Relaxed structures: Im-3m Ta(100) on I4/m Hf5Te4(110)

10 cells of Ta(100) on 4 of Hf5Te4(110), with [02-1] along [001]; the film is strained by +2.5% and +2.4% in the plane and −3.3% along its normal. The learned potential PET-MAD placed the film on the substrate, for up to three pairs of terminations. DFT then relaxed up to 6 Å on each side of the interface, with the rest of the substrate held and the rest of the film rigid, and the same atoms of each slab alone.

The interface (Hf40Ta70Te32), relaxed in r2SCAN+rVV10:
142
Lattice="-7.5469 0 0 0 -15.0812 0 0 0 38.4" pbc="T T F"
Te -5.662 -9.242 7.197
Te -1.888 -9.242 7.197
Te -3.775 -1.701 7.197
Te -0.001 -1.701 7.197
Hf -5.664 -14.652 7.616
Hf -1.891 -14.652 7.616
Hf -3.777 -7.111 7.616
Hf -0.004 -7.111 7.616
Te -3.774 -12.519 7.916
Te -0.001 -12.519 7.916
Te -5.661 -4.979 7.916
Te -1.887 -4.979 7.916
Hf -3.774 -9.988 9.3
Hf 0 -9.988 9.3
Hf -5.66 -2.447 9.3
Hf -1.887 -2.447 9.3
Hf -5.664 -7.547 9.809
Hf -1.891 -7.547 9.809
Hf -3.777 -0.007 9.809
Hf -0.004 -0.007 9.809
Hf -5.66 -12.655 10.168
Hf -1.887 -12.655 10.168
Hf -3.773 -5.115 10.168
Hf 0 -5.115 10.168
Te -5.66 -10.077 11.52
Te -1.887 -10.077 11.52
Te -3.773 -2.537 11.52
Te 0 -2.537 11.52
Hf -3.773 -7.977 12.186
Hf 0 -7.977 12.186
Hf -5.66 -0.436 12.186
Hf -1.887 -0.436 12.186
Te -3.774 -13.32 12.295
Te 0 -13.32 12.295
Te -5.66 -5.779 12.295
Te -1.887 -5.779 12.295
Te -3.773 -9.302 14.763
Te 0 -9.302 14.763
Te -5.66 -1.761 14.763
Te -1.887 -1.761 14.763
Hf -3.773 -14.645 14.872
Hf 0 -14.645 14.872
Hf -5.66 -7.104 14.872
Hf -1.887 -7.104 14.872
Te -5.615 -12.52 15.442
Te -3.784 -4.97 15.361
Te -0.037 -4.988 15.48
Te -1.887 -12.548 15.649
Hf -3.748 -2.46 16.853
Hf -7.498 -2.432 16.888
Hf -5.643 -9.967 16.977
Hf -2.012 -9.962 16.951
Hf -5.594 -15.064 17.333
Hf -3.833 -7.556 17.259
Hf -0.063 -7.538 17.293
Hf -1.848 -0.044 17.291
Hf -2.028 -5.134 17.608
Hf -5.619 -5.05 17.556
Hf -7.321 -12.624 17.699
Hf -3.92 -12.562 17.804
Te -1.871 -2.665 19.053
Te -5.542 -2.514 19.076
Te -0.135 -10.159 19.178
Te -3.853 -9.896 19.38
Te -1.73 -13.296 19.582
Te -0.025 -5.498 19.582
Te -4.015 -5.915 19.709
Hf -6.106 -7.968 19.844
Hf -1.827 -7.762 19.828
Hf -3.475 -0.44 19.767
Hf -7.526 -0.649 19.872
Te -5.584 -13.446 20.154
Ta -5.963 -10.92 21.73
Ta -3.258 -12.565 21.847
Ta -6.223 -3.408 21.829
Ta -1.34 -9.671 21.873
Ta -4.292 -8.092 21.917
Ta -2.826 -4.94 21.947
Ta -1.776 -2.053 21.881
Ta -0.336 -13.815 21.965
Ta -7.487 -6.456 22.128
Ta -4.952 -0.469 22.078
Ta -2.517 -14.824 23.39
Ta -5.458 -13.2 23.444
Ta -3.764 -10.322 23.439
Ta -6.695 -8.778 23.385
Ta -2.21 -7.268 23.39
Ta -5.228 -5.697 23.373
Ta -3.935 -2.775 23.385
Ta -7.069 -1.236 23.371
Ta -0.836 -11.714 23.459
Ta -0.787 -4.183 23.483
Ta -0.142 -14.042 25.024
Ta -3.134 -12.55 25.037
Ta -6.086 -11.002 25.044
Ta -1.518 -9.498 25.035
Ta -4.537 -7.992 25.008
Ta -0.018 -6.511 25.035
Ta -3.092 -4.986 25.02
Ta -6.113 -3.494 25.015
Ta -1.642 -1.959 25.016
Ta -4.672 -0.465 25.028
Ta -2.341 -14.792 26.64
Ta -5.359 -13.284 26.64
Ta -0.831 -11.776 26.64
Ta -3.85 -10.268 26.64
Ta -6.869 -8.76 26.64
Ta -2.341 -7.252 26.64
Ta -5.359 -5.744 26.64
Ta -0.831 -4.236 26.64
Ta -3.85 -2.727 26.64
Ta -6.869 -1.219 26.64
Ta -0.077 -14.039 28.262
Ta -3.096 -12.531 28.262
Ta -6.114 -11.023 28.262
Ta -1.586 -9.515 28.262
Ta -4.605 -8.007 28.262
Ta -0.077 -6.499 28.262
Ta -3.096 -4.99 28.262
Ta -6.114 -3.482 28.262
Ta -1.586 -1.974 28.262
Ta -4.605 -0.466 28.262
Ta -2.345 -14.795 29.902
Ta -5.364 -13.287 29.902
Ta -0.836 -11.779 29.902
Ta -3.855 -10.271 29.902
Ta -6.873 -8.763 29.902
Ta -2.345 -7.255 29.902
Ta -5.364 -5.747 29.902
Ta -0.836 -4.238 29.902
Ta -3.855 -2.73 29.902
Ta -6.873 -1.222 29.902
Ta -0.083 -14.042 31.277
Ta -3.101 -12.534 31.277
Ta -6.12 -11.026 31.277
Ta -1.592 -9.518 31.277
Ta -4.611 -8.009 31.277
Ta -0.083 -6.501 31.277
Ta -3.101 -4.993 31.277
Ta -6.12 -3.485 31.277
Ta -1.592 -1.977 31.277
Ta -4.611 -0.469 31.277

The strained slab of Im-3m Ta(100) alone (Ta70), relaxed in r2SCAN+rVV10:
70
Lattice="-7.5469 0 0 0 -15.0812 0 0 0 22.4" pbc="T T F"
Ta -0.128 -14.133 6.553
Ta -3.144 -12.626 6.553
Ta -6.165 -11.117 6.553
Ta -1.635 -9.608 6.553
Ta -4.655 -8.101 6.553
Ta -0.126 -6.593 6.553
Ta -3.146 -5.085 6.553
Ta -6.164 -3.576 6.553
Ta -1.637 -2.068 6.553
Ta -4.653 -0.56 6.553
Ta -2.39 -14.887 7.929
Ta -5.409 -13.379 7.927
Ta -0.881 -11.871 7.928
Ta -3.899 -10.363 7.927
Ta -6.918 -8.855 7.928
Ta -2.39 -7.347 7.928
Ta -5.409 -5.839 7.928
Ta -0.881 -4.33 7.928
Ta -3.899 -2.822 7.928
Ta -6.918 -1.314 7.927
Ta -0.124 -14.134 9.55
Ta -3.145 -12.624 9.55
Ta -6.162 -11.117 9.55
Ta -1.635 -9.608 9.55
Ta -4.653 -8.101 9.55
Ta -0.126 -6.592 9.55
Ta -3.143 -5.085 9.55
Ta -6.163 -3.576 9.55
Ta -1.634 -2.068 9.55
Ta -4.654 -0.56 9.55
Ta -2.389 -14.887 11.197
Ta -5.407 -13.379 11.197
Ta -0.879 -11.871 11.197
Ta -3.898 -10.363 11.197
Ta -6.917 -8.855 11.197
Ta -2.389 -7.347 11.197
Ta -5.407 -5.838 11.197
Ta -0.879 -4.33 11.197
Ta -3.898 -2.822 11.197
Ta -6.917 -1.314 11.197
Ta -0.125 -14.134 12.819
Ta -3.144 -12.626 12.819
Ta -6.163 -11.118 12.819
Ta -1.634 -9.61 12.819
Ta -4.653 -8.102 12.819
Ta -0.125 -6.593 12.819
Ta -3.144 -5.085 12.819
Ta -6.163 -3.577 12.819
Ta -1.634 -2.069 12.819
Ta -4.653 -0.561 12.819
Ta -2.393 -14.89 14.459
Ta -5.412 -13.382 14.459
Ta -0.884 -11.874 14.459
Ta -3.903 -10.366 14.459
Ta -6.922 -8.858 14.459
Ta -2.393 -7.349 14.459
Ta -5.412 -5.841 14.459
Ta -0.884 -4.333 14.459
Ta -3.903 -2.825 14.459
Ta -6.922 -1.317 14.459
Ta -0.131 -14.137 15.834
Ta -3.15 -12.629 15.834
Ta -6.168 -11.12 15.834
Ta -1.64 -9.612 15.834
Ta -4.659 -8.104 15.834
Ta -0.131 -6.596 15.834
Ta -3.15 -5.088 15.834
Ta -6.168 -3.58 15.834
Ta -1.64 -2.072 15.834
Ta -4.659 -0.564 15.834
